Relaxed structures: R-3m CdCl2(0001) on I-42d CuGaSe2(101)

8 cells of CdCl2(0001) on 3 of CuGaSe2(101), with [10-10] along [11-1]; the film is strained by +2.2% and −0.5% in the plane and −0.6% along its normal. The learned potential PET-MAD placed the film on the substrate, for up to three pairs of terminations. DFT then relaxed up to 6 Å on each side of the interface, with the rest of the substrate held and the rest of the film rigid, and the same atoms of each slab alone.

The interface (32 Cd, 64 Cl, 30 Cu, 30 Ga and 60 Se atoms), relaxed in r2SCAN+rVV10:
216
Lattice="-2.7971 6.1885 0 -13.9858 -6.1885 0 0 0 60.48" pbc="T T F"
Se -15.368 -0.883 6.731
Se -9.774 -0.883 6.731
Se -4.179 -0.883 6.731
Se -12.672 -3.274 7.742
Se -9.874 2.914 7.742
Se -4.28 2.914 7.742
Ga -14.379 0.838 7.919
Ga -8.784 0.838 7.919
Ga -3.19 0.838 7.919
Ga -11.201 -1.532 8.516
Ga -5.606 -1.532 8.516
Ga -2.809 4.657 8.516
Se -12.502 0.423 9.295
Se -6.907 0.423 9.295
Se -1.313 0.423 9.295
Cu -13.873 -3.852 9.735
Cu -11.076 2.336 9.735
Cu -5.482 2.336 9.735
Se -15.382 -2.083 10.432
Se -9.787 -2.083 10.432
Se -6.99 4.105 10.432
Cu -14.018 -0.21 11.048
Cu -8.424 -0.21 11.048
Cu -2.829 -0.21 11.048
Se -12.592 -4.522 11.666
Se -9.795 1.666 11.666
Se -4.201 1.666 11.666
Ga -11.189 -2.662 12.307
Ga -8.392 3.527 12.307
Ga -2.797 3.527 12.307
Se -12.609 -0.798 12.931
Se -7.015 -0.798 12.931
Se -4.217 5.39 12.931
Ga -13.986 -5.124 13.555
Ga -11.189 1.065 13.555
Ga -5.594 1.065 13.555
Se -9.79 -3.251 14.198
Se -6.993 2.938 14.198
Se -1.399 2.938 14.198
Cu -13.986 -1.397 14.803
Cu -8.392 -1.397 14.803
Cu -5.594 4.791 14.803
Se -15.363 0.466 15.426
Se -9.768 0.466 15.426
Se -4.174 0.466 15.426
Cu -11.189 -3.859 16.05
Cu -8.392 2.329 16.05
Cu -2.797 2.329 16.05
Se -12.587 -2.006 16.655
Se -6.993 -2.006 16.655
Se -4.196 4.183 16.655
Ga -11.189 -0.133 17.298
Ga -5.594 -0.133 17.298
Ga -2.797 6.055 17.298
Se -12.609 1.73 17.922
Se -7.014 1.73 17.922
Se -1.42 1.73 17.922
Ga -13.986 -2.595 18.545
Ga -8.392 -2.595 18.545
Ga -5.594 3.593 18.545
Se -15.384 -0.722 19.188
Se -9.79 -0.722 19.188
Se -4.196 -0.722 19.188
Cu -13.986 1.131 19.793
Cu -8.392 1.131 19.793
Cu -2.797 1.131 19.793
Se -12.566 -3.194 20.417
Se -9.768 2.994 20.417
Se -4.174 2.994 20.417
Cu -11.189 -1.331 21.04
Cu -5.594 -1.331 21.04
Cu -2.797 4.858 21.04
Se -12.587 0.523 21.645
Se -6.993 0.523 21.645
Se -1.399 0.523 21.645
Ga -13.986 -3.793 22.288
Ga -11.189 2.396 22.288
Ga -5.594 2.396 22.288
Se -15.406 -1.93 22.912
Se -9.812 -1.93 22.912
Se -7.014 4.259 22.912
Ga -13.986 -0.066 23.536
Ga -8.392 -0.066 23.536
Ga -2.797 -0.066 23.536
Se -12.587 -4.382 24.179
Se -9.79 1.806 24.179
Se -4.196 1.806 24.179
Cu -11.189 -2.529 24.783
Cu -8.392 3.66 24.783
Cu -2.797 3.66 24.783
Se -12.566 -0.665 25.407
Se -6.971 -0.665 25.407
Se -4.174 5.523 25.407
Cu -13.982 -4.997 26.032
Cu -11.184 1.188 26.026
Cu -5.59 1.19 26.028
Se -9.776 -3.142 26.615
Se -6.982 3.045 26.62
Se -1.388 3.051 26.621
Ga -13.974 -1.282 27.279
Ga -8.377 -1.288 27.278
Ga -5.583 4.9 27.278
Se -12.558 -5.556 27.873
Se -9.766 0.623 27.865
Se -4.165 0.629 27.865
Ga -11.081 -3.723 28.58
Ga -8.288 2.444 28.583
Ga -2.695 2.459 28.584
Se -12.471 -1.772 29.142
Se -6.87 -1.783 29.138
Se -4.095 4.404 29.151
Cu -11.475 0.479 29.43
Cu -5.875 0.467 29.422
Cu -0.286 0.47 29.428
Cu -14.023 -3.1 30.109
Cu -8.43 -3.095 30.111
Cu -5.656 3.065 30.104
Se -10.155 -4.405 30.658
Se -7.373 1.736 30.658
Se -1.761 1.776 30.657
Cl -6.776 -0.511 33.547
Cl -9.949 1.822 33.513
Cl -2.957 4.906 33.544
Cl -13.735 -3.611 33.584
Cl -10.303 -2.049 33.553
Cl -13.436 0.188 33.624
Cl -3.345 1.009 33.623
Cl -6.404 3.388 33.624
Cd -9.351 -4.121 34.943
Cd -9.007 -0.249 34.932
Cd -2.013 2.847 34.929
Cd -5.864 -2.562 34.961
Cd -15.648 0.499 35.001
Cd -5.521 1.293 35.046
Cd -12.481 -1.817 35.061
Cd -2.355 -1.02 35.052
Cl -11.539 -3.879 36.414
Cl -8.078 -2.308 36.37
Cl -14.736 -1.568 36.415
Cl -4.604 -0.775 36.441
Cl -11.19 0.032 36.4
Cl -1.071 0.803 36.405
Cl -7.755 1.555 36.386
Cl -4.197 3.11 36.425
Cl -12.489 -1.847 39.339
Cl -8.993 -0.3 39.339
Cl -15.636 0.474 39.339
Cl -5.496 1.248 39.339
Cl -12.14 2.021 39.339
Cl -2 2.795 39.339
Cl -8.643 3.568 39.339
Cl -5.147 5.115 39.339
Cd -11.557 -3.904 40.763
Cd -8.061 -2.357 40.763
Cd -14.704 -1.583 40.763
Cd -4.564 -0.81 40.763
Cd -11.208 -0.036 40.763
Cd -1.068 0.737 40.763
Cd -7.711 1.511 40.763
Cd -4.215 3.058 40.763
Cl -13.772 -3.641 42.188
Cl -10.275 -2.094 42.188
Cl -6.779 -0.547 42.188
Cl -13.422 0.227 42.188
Cl -3.282 1 42.188
Cl -9.926 1.774 42.188
Cl -6.429 3.321 42.188
Cl -2.933 4.868 42.188
Cl -11.557 -3.909 45.097
Cl -8.061 -2.362 45.097
Cl -14.704 -1.589 45.097
Cl -4.564 -0.815 45.097
Cl -11.207 -0.042 45.097
Cl -1.068 0.732 45.097
Cl -7.711 1.505 45.097
Cl -4.214 3.052 45.097
Cd -13.772 -3.646 46.521
Cd -10.275 -2.099 46.521
Cd -6.779 -0.552 46.521
Cd -13.422 0.221 46.521
Cd -3.282 0.995 46.521
Cd -9.926 1.769 46.521
Cd -6.429 3.316 46.521
Cd -2.933 4.863 46.521
Cl -12.49 -1.836 47.945
Cl -8.993 -0.289 47.945
Cl -15.636 0.485 47.945
Cl -5.497 1.258 47.945
Cl -12.14 2.032 47.945
Cl -2 2.805 47.945
Cl -8.643 3.579 47.945
Cl -5.147 5.126 47.945
Cl -13.769 -3.689 50.898
Cl -10.272 -2.142 50.898
Cl -6.776 -0.595 50.898
Cl -13.419 0.179 50.898
Cl -3.279 0.952 50.898
Cl -9.922 1.726 50.898
Cl -6.426 3.273 50.898
Cl -2.929 4.82 50.898
Cd -12.486 -1.88 52.318
Cd -8.99 -0.333 52.318
Cd -15.633 0.44 52.318
Cd -5.493 1.214 52.318
Cd -12.136 1.988 52.318
Cd -1.997 2.761 52.318
Cd -8.64 3.535 52.318
Cd -5.143 5.082 52.318
Cl -11.554 -3.941 53.745
Cl -8.058 -2.394 53.745
Cl -14.701 -1.621 53.745
Cl -4.561 -0.847 53.745
Cl -11.205 -0.073 53.745
Cl -1.065 0.7 53.745
Cl -7.708 1.474 53.745
Cl -4.212 3.021 53.745

The strained slab of R-3m CdCl2(0001) alone (32 Cd and 64 Cl atoms), relaxed in r2SCAN+rVV10:
96
Lattice="-2.7971 6.1885 0 -13.9858 -6.1885 0 0 0 33.6" pbc="T T F"
Cl -13.771 -3.603 6.698
Cl -10.274 -2.056 6.698
Cl -6.778 -0.509 6.698
Cl -13.421 0.265 6.698
Cl -3.281 1.038 6.698
Cl -9.924 1.812 6.698
Cl -6.428 3.359 6.698
Cl -2.932 4.906 6.698
Cd -12.836 -5.663 8.124
Cd -9.339 -4.116 8.124
Cd -5.843 -2.569 8.124
Cd -12.486 -1.795 8.124
Cd -2.346 -1.022 8.124
Cd -8.99 -0.248 8.124
Cd -5.493 1.299 8.124
Cd -1.997 2.846 8.124
Cl -11.552 -3.854 9.544
Cl -8.056 -2.307 9.544
Cl -14.699 -1.533 9.544
Cl -4.559 -0.76 9.544
Cl -11.203 0.014 9.544
Cl -1.063 0.787 9.544
Cl -7.706 1.561 9.544
Cl -4.21 3.108 9.544
Cl -12.48 -1.837 12.496
Cl -8.983 -0.29 12.496
Cl -15.626 0.484 12.496
Cl -5.487 1.257 12.496
Cl -12.13 2.031 12.496
Cl -1.99 2.804 12.496
Cl -8.634 3.578 12.496
Cl -5.137 5.125 12.496
Cd -11.547 -3.895 13.92
Cd -8.051 -2.348 13.92
Cd -14.694 -1.574 13.92
Cd -4.555 -0.8 13.92
Cd -11.198 -0.027 13.92
Cd -1.058 0.747 13.92
Cd -7.702 1.52 13.92
Cd -4.205 3.067 13.92
Cl -13.762 -3.631 15.344
Cl -10.266 -2.084 15.344
Cl -6.769 -0.537 15.344
Cl -13.412 0.236 15.344
Cl -3.273 1.01 15.344
Cl -9.916 1.784 15.344
Cl -6.419 3.331 15.344
Cl -2.923 4.878 15.344
Cl -11.547 -3.9 18.253
Cl -8.051 -2.353 18.253
Cl -14.694 -1.579 18.253
Cl -4.554 -0.806 18.253
Cl -11.198 -0.032 18.253
Cl -1.058 0.741 18.253
Cl -7.701 1.515 18.253
Cl -4.205 3.062 18.253
Cd -13.762 -3.637 19.677
Cd -10.266 -2.09 19.677
Cd -6.769 -0.543 19.677
Cd -13.412 0.231 19.677
Cd -3.273 1.004 19.677
Cd -9.916 1.778 19.677
Cd -6.419 3.325 19.677
Cd -2.923 4.872 19.677
Cl -12.48 -1.827 21.102
Cl -8.983 -0.279 21.102
Cl -15.627 0.494 21.102
Cl -5.487 1.268 21.102
Cl -12.13 2.041 21.102
Cl -1.991 2.815 21.102
Cl -8.634 3.588 21.102
Cl -5.137 5.136 21.102
Cl -13.759 -3.68 24.055
Cl -10.262 -2.132 24.055
Cl -6.766 -0.585 24.055
Cl -13.409 0.188 24.055
Cl -3.269 0.962 24.055
Cl -9.913 1.735 24.055
Cl -6.416 3.283 24.055
Cl -2.92 4.83 24.055
Cd -12.476 -1.871 25.475
Cd -8.98 -0.324 25.475
Cd -15.623 0.45 25.475
Cd -5.483 1.224 25.475
Cd -12.127 1.997 25.475
Cd -1.987 2.771 25.475
Cd -8.63 3.544 25.475
Cd -5.134 5.091 25.475
Cl -11.545 -3.932 26.902
Cl -8.048 -2.385 26.902
Cl -14.691 -1.611 26.902
Cl -4.552 -0.838 26.902
Cl -11.195 -0.064 26.902
Cl -1.055 0.71 26.902
Cl -7.698 1.483 26.902
Cl -4.202 3.03 26.902

The interface (32 Cd, 64 Cl, 30 Cu, 30 Ga and 60 Se atoms), relaxed in r2SCAN+rVV10:
216
Lattice="-2.7971 6.1885 0 -13.9858 -6.1885 0 0 0 60.48" pbc="T T F"
Se -12.968 1.667 6.723
Se -7.374 1.667 6.723
Se -1.78 1.667 6.723
Cu -14.066 -5.806 7.413
Cu -11.269 0.382 7.413
Cu -5.675 0.382 7.413
Cu -14.308 -3.24 8.008
Cu -8.714 -3.24 8.008
Cu -5.917 2.949 8.008
Se -15.28 -0.962 8.305
Se -9.686 -0.962 8.305
Se -4.092 -0.962 8.305
Ga -13.901 1.01 8.814
Ga -8.307 1.01 8.814
Ga -2.712 1.01 8.814
Se -12.566 -3.348 9.559
Se -9.768 2.841 9.559
Se -4.174 2.84 9.559
Ga -11.184 -1.436 10.156
Ga -5.59 -1.436 10.156
Ga -2.793 4.752 10.156
Se -12.591 0.419 10.794
Se -6.996 0.419 10.794
Se -1.402 0.419 10.794
Cu -13.991 -3.923 11.398
Cu -11.194 2.265 11.398
Cu -5.6 2.265 11.398
Se -15.363 -2.063 12.021
Se -9.768 -2.063 12.021
Se -6.971 4.126 12.021
Cu -13.986 -0.2 12.645
Cu -8.392 -0.199 12.645
Cu -2.797 -0.199 12.645
Se -12.587 -4.535 13.249
Se -9.79 1.654 13.249
Se -4.196 1.654 13.249
Ga -11.189 -2.662 13.892
Ga -8.392 3.527 13.892
Ga -2.797 3.527 13.892
Se -12.609 -0.798 14.516
Se -7.015 -0.798 14.516
Se -4.217 5.39 14.516
Ga -13.986 -5.124 15.14
Ga -11.189 1.065 15.14
Ga -5.594 1.065 15.14
Se -9.79 -3.251 15.783
Se -6.993 2.938 15.783
Se -1.399 2.938 15.783
Cu -13.986 -1.397 16.387
Cu -8.392 -1.397 16.387
Cu -5.594 4.791 16.387
Se -15.363 0.466 17.011
Se -9.768 0.466 17.011
Se -4.174 0.466 17.011
Cu -11.189 -3.859 17.635
Cu -8.392 2.329 17.635
Cu -2.797 2.329 17.635
Se -12.587 -2.006 18.24
Se -6.993 -2.006 18.24
Se -4.196 4.183 18.24
Ga -11.189 -0.133 18.883
Ga -5.594 -0.133 18.883
Ga -2.797 6.055 18.883
Se -12.609 1.73 19.506
Se -7.014 1.73 19.506
Se -1.42 1.73 19.506
Ga -13.986 -2.595 20.13
Ga -8.392 -2.595 20.13
Ga -5.594 3.593 20.13
Se -15.384 -0.722 20.773
Se -9.79 -0.722 20.773
Se -4.196 -0.722 20.773
Cu -13.986 1.131 21.378
Cu -8.392 1.131 21.378
Cu -2.797 1.131 21.378
Se -12.566 -3.194 22.002
Se -9.768 2.994 22.002
Se -4.174 2.994 22.002
Cu -11.189 -1.331 22.625
Cu -5.594 -1.331 22.625
Cu -2.797 4.858 22.625
Se -12.587 0.523 23.23
Se -6.993 0.523 23.23
Se -1.399 0.523 23.23
Ga -13.986 -3.793 23.873
Ga -11.189 2.396 23.873
Ga -5.594 2.396 23.873
Se -15.406 -1.93 24.497
Se -9.812 -1.93 24.497
Se -7.014 4.259 24.497
Ga -13.986 -0.066 25.12
Ga -8.392 -0.066 25.12
Ga -2.797 -0.066 25.12
Se -12.585 -4.392 25.769
Se -9.786 1.8 25.769
Se -4.197 1.794 25.77
Cu -11.197 -2.525 26.385
Cu -8.395 3.667 26.394
Cu -2.808 3.663 26.384
Se -12.573 -0.652 26.991
Se -6.982 -0.648 26.994
Se -4.186 5.536 26.99
Cu -13.867 -5.082 27.696
Cu -11.076 1.117 27.694
Cu -5.48 1.118 27.703
Se -15.282 -3.17 28.125
Se -9.69 -3.159 28.135
Se -6.885 3.035 28.145
Ga -13.988 -1.211 28.893
Ga -8.401 -1.192 28.899
Ga -2.798 -1.181 28.905
Ga -11.572 -3.595 29.486
Ga -8.771 2.616 29.497
Ga -3.171 2.623 29.497
Se -15.458 0.523 29.68
Se -9.873 0.546 29.684
Se -4.271 0.554 29.695
Se -6.936 -1.814 30.649
Se -4.12 4.389 30.65
Se -12.569 -1.877 30.665
Cl -15.32 -1.942 33.52
Cl -1.701 0.382 33.545
Cl -12.146 -4.267 33.562
Cl -8.717 -2.739 33.624
Cl -5.138 -1.192 33.617
Cl -11.797 -0.365 33.639
Cl -8.328 1.151 33.565
Cl -4.837 2.62 33.619
Cd -14.386 -4.007 34.934
Cd -3.543 4.492 34.93
Cd -7.392 -0.915 34.963
Cd -14.043 -0.135 34.986
Cd -7.036 2.93 35.032
Cd -10.897 -2.46 35.052
Cd -3.882 0.615 35.059
Cd -10.536 1.416 35.055
Cl -13.133 -2.208 36.398
Cl -9.581 -0.644 36.438
Cl -16.266 0.118 36.368
Cl -6.128 0.864 36.44
Cl -2.587 2.459 36.395
Cl -9.252 3.224 36.427
Cl -5.719 4.747 36.42
Cl -12.78 1.662 36.452
Cl -14.378 -4.057 39.348
Cl -10.882 -2.51 39.348
Cl -7.385 -0.963 39.348
Cl -14.028 -0.189 39.348
Cl -3.889 0.584 39.348
Cl -10.532 1.358 39.348
Cl -7.036 2.905 39.348
Cl -3.539 4.452 39.348
Cd -13.096 -2.247 40.772
Cd -9.6 -0.7 40.772
Cd -16.243 0.074 40.772
Cd -6.104 0.847 40.772
Cd -12.747 1.621 40.772
Cd -2.607 2.394 40.772
Cd -9.25 3.168 40.772
Cd -5.754 4.715 40.772
Cl -12.164 -4.304 42.197
Cl -8.668 -2.757 42.197
Cl -15.311 -1.984 42.197
Cl -5.171 -1.21 42.197
Cl -11.814 -0.437 42.197
Cl -1.675 0.337 42.197
Cl -8.318 1.111 42.197
Cl -4.821 2.658 42.197
Cl -13.096 -2.252 45.106
Cl -9.6 -0.705 45.106
Cl -16.243 0.068 45.106
Cl -6.103 0.842 45.106
Cl -12.746 1.615 45.106
Cl -2.607 2.389 45.106
Cl -9.25 3.163 45.106
Cl -5.753 4.71 45.106
Cd -12.164 -4.31 46.53
Cd -8.668 -2.763 46.53
Cd -15.311 -1.989 46.53
Cd -5.171 -1.216 46.53
Cd -11.814 -0.442 46.53
Cd -1.675 0.332 46.53
Cd -8.318 1.105 46.53
Cd -4.821 2.652 46.53
Cl -14.378 -4.047 47.954
Cl -10.882 -2.499 47.954
Cl -7.386 -0.952 47.954
Cl -14.029 -0.179 47.954
Cl -3.889 0.595 47.954
Cl -10.532 1.368 47.954
Cl -7.036 2.915 47.954
Cl -3.539 4.463 47.954
Cl -12.161 -4.353 50.907
Cl -8.664 -2.805 50.907
Cl -15.308 -2.032 50.907
Cl -5.168 -1.258 50.907
Cl -11.811 -0.485 50.907
Cl -1.671 0.289 50.907
Cl -8.315 1.062 50.907
Cl -4.818 2.609 50.907
Cd -14.375 -4.091 52.327
Cd -10.878 -2.544 52.327
Cd -7.382 -0.997 52.327
Cd -14.025 -0.223 52.327
Cd -3.886 0.551 52.327
Cd -10.529 1.324 52.327
Cd -7.032 2.871 52.327
Cd -3.536 4.418 52.327
Cl -13.093 -2.284 53.754
Cl -9.597 -0.737 53.754
Cl -16.24 0.037 53.754
Cl -6.101 0.81 53.754
Cl -12.744 1.584 53.754
Cl -2.604 2.357 53.754
Cl -9.247 3.131 53.754
Cl -5.751 4.678 53.754
